Relaxed surfaces of TcCa6Zr7B14O42 (R-3)

Miller indices refer to the conventional cell with roughly a = 13.1 Å, c = 16.1 Å. A slab's termination, or an adsorbate's site, needn't be the most stable one. Unless it was free, the lattice is the bulk crystal's, which may come from another functional.

A (12-32) slab (28 B, 12 Ca, 84 O, 2 Tc and 14 Zr atoms, net moment 10 μB), relaxed in r2SCAN with the first 98 atoms held:
140
Lattice="13.125 0 0 0.0587 16.0147 0 0 0 24.7081" pbc="T T F"
O 5.21 0.918 7.696
O 10.789 3.164 7.689
O 3.329 5.463 7.679
O 8.987 7.798 7.654
O 1.475 10.08 7.654
O 7.11 12.35 7.7
O 12.757 14.64 7.7
B 4.696 2.135 8.005
B 10.307 4.389 7.976
B 2.811 6.666 7.995
B 8.467 9.011 7.988
B 0.966 11.3 7.99
B 6.606 13.575 8.004
B 12.249 15.862 8.008
O 11.053 5.571 8.139
O 3.51 7.872 8.123
O 9.185 10.2 8.15
O 12.915 1.034 8.169
O 5.413 3.333 8.158
O 1.697 12.478 8.155
O 7.334 14.76 8.165
O 8.968 4.591 8.325
O 10.857 0.003 8.383
O 3.365 2.287 8.389
O 1.471 6.814 8.397
O 7.137 9.146 8.373
O 12.763 11.44 8.377
O 5.271 13.737 8.373
Zr 9.439 6.492 9.123
Zr 1.912 8.788 9.131
Ca 1.919 0.775 9.217
Zr 11.3 1.924 9.217
Ca 7.503 3.104 9.225
Zr 3.801 4.209 9.213
Tc 0.059 5.354 9.215
Ca 5.69 7.64 9.218
Ca 11.268 9.972 9.237
Zr 7.576 11.072 9.213
Ca 3.832 12.221 9.218
Zr 0.088 13.361 9.215
Ca 9.469 14.502 9.212
Zr 5.725 15.651 9.217
O 9.371 1.749 10.039
O 1.874 4.03 10.039
O 7.515 6.323 10.037
O 13.144 8.619 10.041
O 5.652 10.897 10.038
O 11.288 13.182 10.039
O 3.801 15.477 10.043
O 5.922 1.54 10.068
O 11.559 3.825 10.081
O 4.059 6.109 10.071
O 9.7 8.399 10.076
O 2.207 10.683 10.074
O 7.84 12.974 10.073
O 0.348 15.26 10.078
O 12.176 1.092 10.936
O 4.68 3.38 10.935
O 10.308 5.667 10.941
O 2.817 7.951 10.932
O 8.456 10.244 10.932
O 0.968 12.529 10.932
O 6.605 14.816 10.937
B 9.043 1.002 11.146
B 5.135 2.087 11.052
B 10.762 4.376 11.062
B 7.184 5.583 11.15
B 3.264 6.656 11.052
B 12.813 7.876 11.148
B 8.905 8.949 11.056
B 1.415 11.233 11.056
B 7.051 13.517 11.06
B 12.679 15.81 11.058
B 1.545 3.291 11.156
B 5.324 10.16 11.152
B 10.959 12.444 11.153
B 3.474 14.737 11.156
O 2 1.998 11.273
O 7.63 4.286 11.272
O 0.134 6.576 11.272
O 5.771 8.864 11.276
O 11.408 11.149 11.276
O 3.922 13.441 11.276
O 9.556 15.725 11.267
O 8.246 1.553 12.128
O 0.758 3.838 12.141
O 6.391 6.133 12.13
O 12.023 8.419 12.135
O 4.532 10.709 12.134
O 10.163 12.993 12.132
O 2.68 15.284 12.137
O 4.806 1.348 12.169
O 10.434 3.629 12.17
O 2.937 5.916 12.165
O 8.575 8.21 12.169
O 1.087 10.495 12.17
O 6.72 12.773 12.167
O 12.349 15.07 12.171
Ca 10.479 6.829 12.929
Ca 2.989 9.107 12.927
Ca 12.344 2.26 12.959
Ca 4.855 4.542 12.955
Ca 8.634 11.405 12.959
Ca 1.146 13.697 12.953
Tc 6.808 15.975 12.985
Zr 2.928 1.176 13.078
Zr 8.54 3.453 13.084
Zr 1.052 5.735 13.079
Zr 6.69 8.025 13.081
Zr 12.327 10.309 13.084
Zr 4.846 12.599 13.069
Zr 10.46 14.89 13.076
O 5.315 14.581 13.797
O 10.877 0.789 13.886
O 3.349 3.106 13.866
O 8.984 5.382 13.866
O 1.499 7.662 13.872
O 7.137 9.954 13.873
O 12.767 12.248 13.866
O 1.301 2.052 14.096
O 6.927 4.347 14.097
O 12.561 6.632 14.088
O 5.073 8.925 14.089
O 10.711 11.205 14.092
O 3.275 13.527 14.1
O 8.86 15.813 14.095
B 2.017 3.244 14.247
B 7.655 5.532 14.247
B 0.167 7.814 14.246
B 5.805 10.107 14.245
B 11.434 12.394 14.242
B 3.987 14.724 14.221
B 9.55 0.974 14.253
O 9.059 2.197 14.561
O 1.495 4.456 14.569
O 7.141 6.748 14.567
O 12.783 9.032 14.567
O 5.296 11.328 14.56
O 10.913 13.607 14.56
O 3.473 15.925 14.564

A (12-32) slab with H2O added as an adsorbate (28 B, 12 Ca, 2 H, 85 O, 2 Tc and 14 Zr atoms, net moment 10 μB), relaxed in r2SCAN with the first 98 atoms held:
143
Lattice="13.125 0 0 0.0587 16.0147 0 0 0 24.7081" pbc="T T F"
O 5.21 0.918 7.696
O 10.789 3.164 7.689
O 3.329 5.463 7.679
O 8.987 7.798 7.654
O 1.475 10.08 7.654
O 7.11 12.35 7.7
O 12.757 14.64 7.7
B 4.696 2.135 8.005
B 10.307 4.389 7.976
B 2.811 6.666 7.995
B 8.467 9.011 7.988
B 0.966 11.3 7.99
B 6.606 13.575 8.004
B 12.249 15.862 8.008
O 11.053 5.571 8.139
O 3.51 7.872 8.123
O 9.185 10.2 8.15
O 12.915 1.034 8.169
O 5.413 3.333 8.158
O 1.697 12.478 8.155
O 7.334 14.76 8.165
O 8.968 4.591 8.325
O 10.857 0.003 8.383
O 3.365 2.287 8.389
O 1.471 6.814 8.397
O 7.137 9.146 8.373
O 12.763 11.44 8.377
O 5.271 13.737 8.373
Zr 9.439 6.492 9.123
Zr 1.912 8.788 9.131
Ca 1.919 0.775 9.217
Zr 11.3 1.924 9.217
Ca 7.503 3.104 9.225
Zr 3.801 4.209 9.213
Tc 0.059 5.354 9.215
Ca 5.69 7.64 9.218
Ca 11.268 9.972 9.237
Zr 7.576 11.072 9.213
Ca 3.832 12.221 9.218
Zr 0.088 13.361 9.215
Ca 9.469 14.502 9.212
Zr 5.725 15.651 9.217
O 9.371 1.749 10.039
O 1.874 4.03 10.039
O 7.515 6.323 10.037
O 13.144 8.619 10.041
O 5.652 10.897 10.038
O 11.288 13.182 10.039
O 3.801 15.477 10.043
O 5.922 1.54 10.068
O 11.559 3.825 10.081
O 4.059 6.109 10.071
O 9.7 8.399 10.076
O 2.207 10.683 10.074
O 7.84 12.974 10.073
O 0.348 15.26 10.078
O 12.176 1.092 10.936
O 4.68 3.38 10.935
O 10.308 5.667 10.941
O 2.817 7.951 10.932
O 8.456 10.244 10.932
O 0.968 12.529 10.932
O 6.605 14.816 10.937
B 9.043 1.002 11.146
B 5.135 2.087 11.052
B 10.762 4.376 11.062
B 7.184 5.583 11.15
B 3.264 6.656 11.052
B 12.813 7.876 11.148
B 8.905 8.949 11.056
B 1.415 11.233 11.056
B 7.051 13.517 11.06
B 12.679 15.81 11.058
B 1.545 3.291 11.156
B 5.324 10.16 11.152
B 10.959 12.444 11.153
B 3.474 14.737 11.156
O 2 1.998 11.273
O 7.63 4.286 11.272
O 0.134 6.576 11.272
O 5.771 8.864 11.276
O 11.408 11.149 11.276
O 3.922 13.441 11.276
O 9.556 15.725 11.267
O 8.246 1.553 12.128
O 0.758 3.838 12.141
O 6.391 6.133 12.13
O 12.023 8.419 12.135
O 4.532 10.709 12.134
O 10.163 12.993 12.132
O 2.68 15.284 12.137
O 4.806 1.348 12.169
O 10.434 3.629 12.17
O 2.937 5.916 12.165
O 8.575 8.21 12.169
O 1.087 10.495 12.17
O 6.72 12.773 12.167
O 12.349 15.07 12.171
Ca 10.472 6.837 12.925
Ca 2.986 9.106 12.927
Ca 1.168 13.698 12.944
Ca 12.35 2.266 12.953
Ca 4.855 4.547 12.953
Ca 8.605 11.437 13.044
Tc 6.815 15.969 12.97
Zr 2.93 1.176 13.077
Zr 8.543 3.457 13.084
Zr 1.05 5.737 13.079
Zr 6.686 8.026 13.081
Zr 12.328 10.313 13.078
Zr 4.859 12.59 13.064
Zr 10.46 14.882 13.057
O 5.359 14.563 13.845
O 10.893 0.783 13.871
O 3.349 3.107 13.864
O 8.983 5.382 13.866
O 1.498 7.661 13.873
O 7.118 9.929 13.888
O 12.791 12.266 13.857
O 1.303 2.049 14.098
O 6.928 4.343 14.098
O 12.559 6.633 14.087
O 5.051 8.914 14.089
O 10.747 11.219 14.113
O 3.298 13.536 14.099
O 8.883 15.814 14.113
B 2.017 3.244 14.247
B 7.652 5.532 14.248
B 0.165 7.815 14.244
B 4.02 14.723 14.235
B 9.573 0.978 14.251
B 5.787 10.093 14.253
B 11.469 12.404 14.253
O 9.084 2.202 14.557
O 1.493 4.454 14.569
O 7.135 6.744 14.568
O 12.783 9.034 14.563
O 5.283 11.318 14.565
O 10.944 13.619 14.594
O 3.51 15.931 14.558
O 8.318 12.915 14.849
H 9.16 13.293 15.165
H 7.595 13.383 15.277

A (12-32) slab with H2O added as an adsorbate (28 B, 12 Ca, 2 H, 85 O, 2 Tc and 14 Zr atoms, net moment 10 μB), relaxed in r2SCAN with the first 98 atoms held:
143
Lattice="13.125 0 0 0.0587 16.0147 0 0 0 24.7081" pbc="T T F"
O 5.21 0.918 7.696
O 10.789 3.164 7.689
O 3.329 5.463 7.679
O 8.987 7.798 7.654
O 1.475 10.08 7.654
O 7.11 12.35 7.7
O 12.757 14.64 7.7
B 4.696 2.135 8.005
B 10.307 4.389 7.976
B 2.811 6.666 7.995
B 8.467 9.011 7.988
B 0.966 11.3 7.99
B 6.606 13.575 8.004
B 12.249 15.862 8.008
O 11.053 5.571 8.139
O 3.51 7.872 8.123
O 9.185 10.2 8.15
O 12.915 1.034 8.169
O 5.413 3.333 8.158
O 1.697 12.478 8.155
O 7.334 14.76 8.165
O 8.968 4.591 8.325
O 10.857 0.003 8.383
O 3.365 2.287 8.389
O 1.471 6.814 8.397
O 7.137 9.146 8.373
O 12.763 11.44 8.377
O 5.271 13.737 8.373
Zr 9.439 6.492 9.123
Zr 1.912 8.788 9.131
Ca 1.919 0.775 9.217
Zr 11.3 1.924 9.217
Ca 7.503 3.104 9.225
Zr 3.801 4.209 9.213
Tc 0.059 5.354 9.215
Ca 5.69 7.64 9.218
Ca 11.268 9.972 9.237
Zr 7.576 11.072 9.213
Ca 3.832 12.221 9.218
Zr 0.088 13.361 9.215
Ca 9.469 14.502 9.212
Zr 5.725 15.651 9.217
O 9.371 1.749 10.039
O 1.874 4.03 10.039
O 7.515 6.323 10.037
O 13.144 8.619 10.041
O 5.652 10.897 10.038
O 11.288 13.182 10.039
O 3.801 15.477 10.043
O 5.922 1.54 10.068
O 11.559 3.825 10.081
O 4.059 6.109 10.071
O 9.7 8.399 10.076
O 2.207 10.683 10.074
O 7.84 12.974 10.073
O 0.348 15.26 10.078
O 12.176 1.092 10.936
O 4.68 3.38 10.935
O 10.308 5.667 10.941
O 2.817 7.951 10.932
O 8.456 10.244 10.932
O 0.968 12.529 10.932
O 6.605 14.816 10.937
B 9.043 1.002 11.146
B 5.135 2.087 11.052
B 10.762 4.376 11.062
B 7.184 5.583 11.15
B 3.264 6.656 11.052
B 12.813 7.876 11.148
B 8.905 8.949 11.056
B 1.415 11.233 11.056
B 7.051 13.517 11.06
B 12.679 15.81 11.058
B 1.545 3.291 11.156
B 5.324 10.16 11.152
B 10.959 12.444 11.153
B 3.474 14.737 11.156
O 2 1.998 11.273
O 7.63 4.286 11.272
O 0.134 6.576 11.272
O 5.771 8.864 11.276
O 11.408 11.149 11.276
O 3.922 13.441 11.276
O 9.556 15.725 11.267
O 8.246 1.553 12.128
O 0.758 3.838 12.141
O 6.391 6.133 12.13
O 12.023 8.419 12.135
O 4.532 10.709 12.134
O 10.163 12.993 12.132
O 2.68 15.284 12.137
O 4.806 1.348 12.169
O 10.434 3.629 12.17
O 2.937 5.916 12.165
O 8.575 8.21 12.169
O 1.087 10.495 12.17
O 6.72 12.773 12.167
O 12.349 15.07 12.171
Ca 10.479 6.833 12.928
Ca 2.982 9.115 12.923
Ca 12.357 2.249 12.953
Ca 4.86 4.547 12.951
Ca 8.63 11.404 12.959
Ca 1.123 13.728 13.036
Tc 6.83 15.979 12.977
Zr 2.926 1.17 13.058
Zr 8.546 3.453 13.084
Zr 1.053 5.739 13.078
Zr 6.688 8.027 13.082
Zr 12.325 10.31 13.084
Zr 4.846 12.603 13.063
Zr 10.477 14.881 13.07
O 5.33 14.607 13.78
O 10.929 0.764 13.943
O 3.366 3.099 13.854
O 8.986 5.382 13.865
O 1.496 7.664 13.87
O 7.137 9.951 13.874
O 12.751 12.223 13.88
O 1.318 2.06 14.112
O 6.932 4.342 14.1
O 12.561 6.627 14.09
O 5.072 8.928 14.088
O 10.69 11.196 14.093
O 3.312 13.537 14.121
O 8.89 15.824 14.094
B 2.041 3.251 14.246
B 7.656 5.531 14.247
B 0.163 7.813 14.246
B 5.804 10.11 14.244
B 11.421 12.38 14.25
B 4.013 14.735 14.228
B 9.593 0.971 14.27
O 9.108 2.203 14.553
O 1.525 4.465 14.566
O 7.138 6.745 14.566
O 12.776 9.028 14.569
O 5.3 11.332 14.557
O 10.905 13.599 14.564
O 3.485 15.933 14.594
O 0.834 15.187 14.853
H 1.657 15.59 15.182
H 0.09 15.61 15.29

A (12-32) slab with H2O added as an adsorbate (28 B, 12 Ca, 2 H, 85 O, 2 Tc and 14 Zr atoms, net moment 10 μB), relaxed in r2SCAN with the first 98 atoms held:
143
Lattice="13.125 0 0 0.0587 16.0147 0 0 0 24.7081" pbc="T T F"
O 5.21 0.918 7.696
O 10.789 3.164 7.689
O 3.329 5.463 7.679
O 8.987 7.798 7.654
O 1.475 10.08 7.654
O 7.11 12.35 7.7
O 12.757 14.64 7.7
B 4.696 2.135 8.005
B 10.307 4.389 7.976
B 2.811 6.666 7.995
B 8.467 9.011 7.988
B 0.966 11.3 7.99
B 6.606 13.575 8.004
B 12.249 15.862 8.008
O 11.053 5.571 8.139
O 3.51 7.872 8.123
O 9.185 10.2 8.15
O 12.915 1.034 8.169
O 5.413 3.333 8.158
O 1.697 12.478 8.155
O 7.334 14.76 8.165
O 8.968 4.591 8.325
O 10.857 0.003 8.383
O 3.365 2.287 8.389
O 1.471 6.814 8.397
O 7.137 9.146 8.373
O 12.763 11.44 8.377
O 5.271 13.737 8.373
Zr 9.439 6.492 9.123
Zr 1.912 8.788 9.131
Ca 1.919 0.775 9.217
Zr 11.3 1.924 9.217
Ca 7.503 3.104 9.225
Zr 3.801 4.209 9.213
Tc 0.059 5.354 9.215
Ca 5.69 7.64 9.218
Ca 11.268 9.972 9.237
Zr 7.576 11.072 9.213
Ca 3.832 12.221 9.218
Zr 0.088 13.361 9.215
Ca 9.469 14.502 9.212
Zr 5.725 15.651 9.217
O 9.371 1.749 10.039
O 1.874 4.03 10.039
O 7.515 6.323 10.037
O 13.144 8.619 10.041
O 5.652 10.897 10.038
O 11.288 13.182 10.039
O 3.801 15.477 10.043
O 5.922 1.54 10.068
O 11.559 3.825 10.081
O 4.059 6.109 10.071
O 9.7 8.399 10.076
O 2.207 10.683 10.074
O 7.84 12.974 10.073
O 0.348 15.26 10.078
O 12.176 1.092 10.936
O 4.68 3.38 10.935
O 10.308 5.667 10.941
O 2.817 7.951 10.932
O 8.456 10.244 10.932
O 0.968 12.529 10.932
O 6.605 14.816 10.937
B 9.043 1.002 11.146
B 5.135 2.087 11.052
B 10.762 4.376 11.062
B 7.184 5.583 11.15
B 3.264 6.656 11.052
B 12.813 7.876 11.148
B 8.905 8.949 11.056
B 1.415 11.233 11.056
B 7.051 13.517 11.06
B 12.679 15.81 11.058
B 1.545 3.291 11.156
B 5.324 10.16 11.152
B 10.959 12.444 11.153
B 3.474 14.737 11.156
O 2 1.998 11.273
O 7.63 4.286 11.272
O 0.134 6.576 11.272
O 5.771 8.864 11.276
O 11.408 11.149 11.276
O 3.922 13.441 11.276
O 9.556 15.725 11.267
O 8.246 1.553 12.128
O 0.758 3.838 12.141
O 6.391 6.133 12.13
O 12.023 8.419 12.135
O 4.532 10.709 12.134
O 10.163 12.993 12.132
O 2.68 15.284 12.137
O 4.806 1.348 12.169
O 10.434 3.629 12.17
O 2.937 5.916 12.165
O 8.575 8.21 12.169
O 1.087 10.495 12.17
O 6.72 12.773 12.167
O 12.349 15.07 12.171
Ca 12.356 2.261 12.948
Ca 10.485 6.834 12.925
Ca 2.99 9.106 12.924
Ca 1.143 13.696 12.947
Ca 4.875 4.509 12.964
Ca 8.625 11.41 12.954
Tc 6.816 15.957 13.041
Zr 2.941 1.17 13.065
Zr 8.542 3.445 13.07
Zr 1.056 5.734 13.079
Zr 6.691 8.026 13.079
Zr 12.327 10.31 13.083
Zr 4.839 12.597 13.074
Zr 10.46 14.894 13.071
O 10.866 0.82 13.87
O 3.35 3.097 13.882
O 9.015 5.371 13.863
O 1.502 7.661 13.875
O 7.127 9.957 13.869
O 12.768 12.246 13.867
O 5.317 14.516 13.871
O 1.303 2.04 14.091
O 6.954 4.359 14.107
O 12.564 6.631 14.089
O 5.071 8.915 14.09
O 10.71 11.209 14.092
O 3.241 13.527 14.099
O 8.884 15.798 14.129
B 2.014 3.234 14.248
B 7.691 5.54 14.246
B 0.17 7.814 14.246
B 5.795 10.103 14.245
B 11.436 12.397 14.24
B 3.985 14.699 14.247
B 9.546 0.975 14.263
O 9.017 2.183 14.594
O 1.489 4.445 14.568
O 7.184 6.759 14.562
O 12.784 9.032 14.566
O 5.279 11.317 14.566
O 10.919 13.612 14.557
O 3.509 15.927 14.575
O 6.192 1.476 14.841
H 5.482 1.199 15.433
H 6.95 1.763 15.369

A (12-32) slab (28 B, 12 Ca, 84 O, 2 Tc and 14 Zr atoms, net moment 10 μB), relaxed in HSE06+D4 with the first 98 atoms held:
140
Lattice="13.125 0 0 0.0587 16.0147 0 0 0 24.7081" pbc="T T F"
O 5.21 0.918 7.696
O 10.789 3.164 7.689
O 3.329 5.463 7.679
O 8.987 7.798 7.654
O 1.475 10.08 7.654
O 7.11 12.35 7.7
O 12.757 14.64 7.7
B 4.696 2.135 8.005
B 10.307 4.389 7.976
B 2.811 6.666 7.995
B 8.467 9.011 7.988
B 0.966 11.3 7.99
B 6.606 13.575 8.004
B 12.249 15.862 8.008
O 11.053 5.571 8.139
O 3.51 7.872 8.123
O 9.185 10.2 8.15
O 12.915 1.034 8.169
O 5.413 3.333 8.158
O 1.697 12.478 8.155
O 7.334 14.76 8.165
O 8.968 4.591 8.325
O 10.857 0.003 8.383
O 3.365 2.287 8.389
O 1.471 6.814 8.397
O 7.137 9.146 8.373
O 12.763 11.44 8.377
O 5.271 13.737 8.373
Zr 9.439 6.492 9.123
Zr 1.912 8.788 9.131
Ca 1.919 0.775 9.217
Zr 11.3 1.924 9.217
Ca 7.503 3.104 9.225
Zr 3.801 4.209 9.213
Tc 0.059 5.354 9.215
Ca 5.69 7.64 9.218
Ca 11.268 9.972 9.237
Zr 7.576 11.072 9.213
Ca 3.832 12.221 9.218
Zr 0.088 13.361 9.215
Ca 9.469 14.502 9.212
Zr 5.725 15.651 9.217
O 9.371 1.749 10.039
O 1.874 4.03 10.039
O 7.515 6.323 10.037
O 13.144 8.619 10.041
O 5.652 10.897 10.038
O 11.288 13.182 10.039
O 3.801 15.477 10.043
O 5.922 1.54 10.068
O 11.559 3.825 10.081
O 4.059 6.109 10.071
O 9.7 8.399 10.076
O 2.207 10.683 10.074
O 7.84 12.974 10.073
O 0.348 15.26 10.078
O 12.176 1.092 10.936
O 4.68 3.38 10.935
O 10.308 5.667 10.941
O 2.817 7.951 10.932
O 8.456 10.244 10.932
O 0.968 12.529 10.932
O 6.605 14.816 10.937
B 9.043 1.002 11.146
B 5.135 2.087 11.052
B 10.762 4.376 11.062
B 7.184 5.583 11.15
B 3.264 6.656 11.052
B 12.813 7.876 11.148
B 8.905 8.949 11.056
B 1.415 11.233 11.056
B 7.051 13.517 11.06
B 12.679 15.81 11.058
B 1.545 3.291 11.156
B 5.324 10.16 11.152
B 10.959 12.444 11.153
B 3.474 14.737 11.156
O 2 1.998 11.273
O 7.63 4.286 11.272
O 0.134 6.576 11.272
O 5.771 8.864 11.276
O 11.408 11.149 11.276
O 3.922 13.441 11.276
O 9.556 15.725 11.267
O 8.246 1.553 12.128
O 0.758 3.838 12.141
O 6.391 6.133 12.13
O 12.023 8.419 12.135
O 4.532 10.709 12.134
O 10.163 12.993 12.132
O 2.68 15.284 12.137
O 4.806 1.348 12.169
O 10.434 3.629 12.17
O 2.937 5.916 12.165
O 8.575 8.21 12.169
O 1.087 10.495 12.17
O 6.72 12.773 12.167
O 12.349 15.07 12.171
Ca 10.479 6.83 12.924
Ca 2.988 9.107 12.923
Ca 1.145 13.698 12.948
Ca 12.344 2.26 12.953
Ca 4.851 4.548 12.956
Ca 8.632 11.406 12.954
Tc 6.804 15.97 12.971
Zr 2.93 1.175 13.066
Zr 8.544 3.453 13.069
Zr 1.055 5.736 13.065
Zr 6.694 8.026 13.068
Zr 12.331 10.309 13.07
Zr 4.848 12.599 13.057
Zr 10.465 14.89 13.061
O 3.349 3.097 13.845
O 8.985 5.373 13.844
O 1.499 7.654 13.85
O 12.767 12.24 13.844
O 5.311 14.568 13.782
O 10.871 0.782 13.862
O 7.137 9.946 13.851
O 1.307 2.049 14.075
O 6.935 4.342 14.075
O 12.569 6.628 14.067
O 5.082 8.921 14.069
O 10.719 11.202 14.071
O 3.278 13.519 14.079
O 8.864 15.804 14.07
B 9.546 0.968 14.225
B 2.019 3.242 14.219
B 7.658 5.529 14.218
B 0.169 7.811 14.217
B 5.807 10.105 14.217
B 11.437 12.392 14.214
B 3.985 14.717 14.197
O 9.056 2.19 14.532
O 1.503 4.454 14.541
O 7.147 6.744 14.538
O 12.789 9.029 14.539
O 5.304 11.325 14.534
O 10.92 13.605 14.532
O 3.474 15.918 14.537

A (12-32) slab with H2O added as an adsorbate (28 B, 12 Ca, 2 H, 85 O, 2 Tc and 14 Zr atoms, net moment 10 μB), relaxed in HSE06+D4 with the first 98 atoms held:
143
Lattice="13.125 0 0 0.0587 16.0147 0 0 0 24.7081" pbc="T T F"
O 5.21 0.918 7.696
O 10.789 3.164 7.689
O 3.329 5.463 7.679
O 8.987 7.798 7.654
O 1.475 10.08 7.654
O 7.11 12.35 7.7
O 12.757 14.64 7.7
B 4.696 2.135 8.005
B 10.307 4.389 7.976
B 2.811 6.666 7.995
B 8.467 9.011 7.988
B 0.966 11.3 7.99
B 6.606 13.575 8.004
B 12.249 15.862 8.008
O 11.053 5.571 8.139
O 3.51 7.872 8.123
O 9.185 10.2 8.15
O 12.915 1.034 8.169
O 5.413 3.333 8.158
O 1.697 12.478 8.155
O 7.334 14.76 8.165
O 8.968 4.591 8.325
O 10.857 0.003 8.383
O 3.365 2.287 8.389
O 1.471 6.814 8.397
O 7.137 9.146 8.373
O 12.763 11.44 8.377
O 5.271 13.737 8.373
Zr 9.439 6.492 9.123
Zr 1.912 8.788 9.131
Ca 1.919 0.775 9.217
Zr 11.3 1.924 9.217
Ca 7.503 3.104 9.225
Zr 3.801 4.209 9.213
Tc 0.059 5.354 9.215
Ca 5.69 7.64 9.218
Ca 11.268 9.972 9.237
Zr 7.576 11.072 9.213
Ca 3.832 12.221 9.218
Zr 0.088 13.361 9.215
Ca 9.469 14.502 9.212
Zr 5.725 15.651 9.217
O 9.371 1.749 10.039
O 1.874 4.03 10.039
O 7.515 6.323 10.037
O 13.144 8.619 10.041
O 5.652 10.897 10.038
O 11.288 13.182 10.039
O 3.801 15.477 10.043
O 5.922 1.54 10.068
O 11.559 3.825 10.081
O 4.059 6.109 10.071
O 9.7 8.399 10.076
O 2.207 10.683 10.074
O 7.84 12.974 10.073
O 0.348 15.26 10.078
O 12.176 1.092 10.936
O 4.68 3.38 10.935
O 10.308 5.667 10.941
O 2.817 7.951 10.932
O 8.456 10.244 10.932
O 0.968 12.529 10.932
O 6.605 14.816 10.937
B 9.043 1.002 11.146
B 5.135 2.087 11.052
B 10.762 4.376 11.062
B 7.184 5.583 11.15
B 3.264 6.656 11.052
B 12.813 7.876 11.148
B 8.905 8.949 11.056
B 1.415 11.233 11.056
B 7.051 13.517 11.06
B 12.679 15.81 11.058
B 1.545 3.291 11.156
B 5.324 10.16 11.152
B 10.959 12.444 11.153
B 3.474 14.737 11.156
O 2 1.998 11.273
O 7.63 4.286 11.272
O 0.134 6.576 11.272
O 5.771 8.864 11.276
O 11.408 11.149 11.276
O 3.922 13.441 11.276
O 9.556 15.725 11.267
O 8.246 1.553 12.128
O 0.758 3.838 12.141
O 6.391 6.133 12.13
O 12.023 8.419 12.135
O 4.532 10.709 12.134
O 10.163 12.993 12.132
O 2.68 15.284 12.137
O 4.806 1.348 12.169
O 10.434 3.629 12.17
O 2.937 5.916 12.165
O 8.575 8.21 12.169
O 1.087 10.495 12.17
O 6.72 12.773 12.167
O 12.349 15.07 12.171
Ca 12.355 2.248 12.946
Ca 10.479 6.835 12.919
Ca 2.984 9.112 12.919
Zr 2.93 1.17 13.046
Ca 4.856 4.556 12.951
Ca 8.629 11.407 12.95
Ca 1.114 13.734 13.036
Tc 6.824 15.977 12.959
Zr 8.549 3.454 13.068
Zr 1.057 5.741 13.062
Zr 6.694 8.029 13.067
Zr 12.329 10.311 13.07
Zr 4.849 12.604 13.05
Zr 10.479 14.883 13.055
O 3.369 3.09 13.83
O 8.986 5.375 13.839
O 1.495 7.656 13.845
O 7.138 9.944 13.847
O 5.325 14.593 13.765
O 10.91 0.762 13.906
O 12.747 12.216 13.855
O 1.329 2.06 14.085
O 6.94 4.341 14.075
O 12.569 6.624 14.066
O 5.082 8.925 14.066
O 10.697 11.193 14.069
O 3.316 13.527 14.097
O 8.888 15.812 14.068
B 9.579 0.964 14.237
B 2.047 3.25 14.216
B 7.66 5.529 14.218
B 0.166 7.811 14.217
B 5.809 10.107 14.215
B 11.421 12.377 14.221
B 4.011 14.726 14.202
O 9.095 2.194 14.523
O 1.539 4.464 14.535
O 7.148 6.743 14.536
O 12.785 9.026 14.539
O 5.311 11.329 14.528
O 10.912 13.597 14.535
O 3.483 15.923 14.566
O 0.85 15.16 14.877
H 1.677 15.558 15.194
H 0.12 15.504 15.394
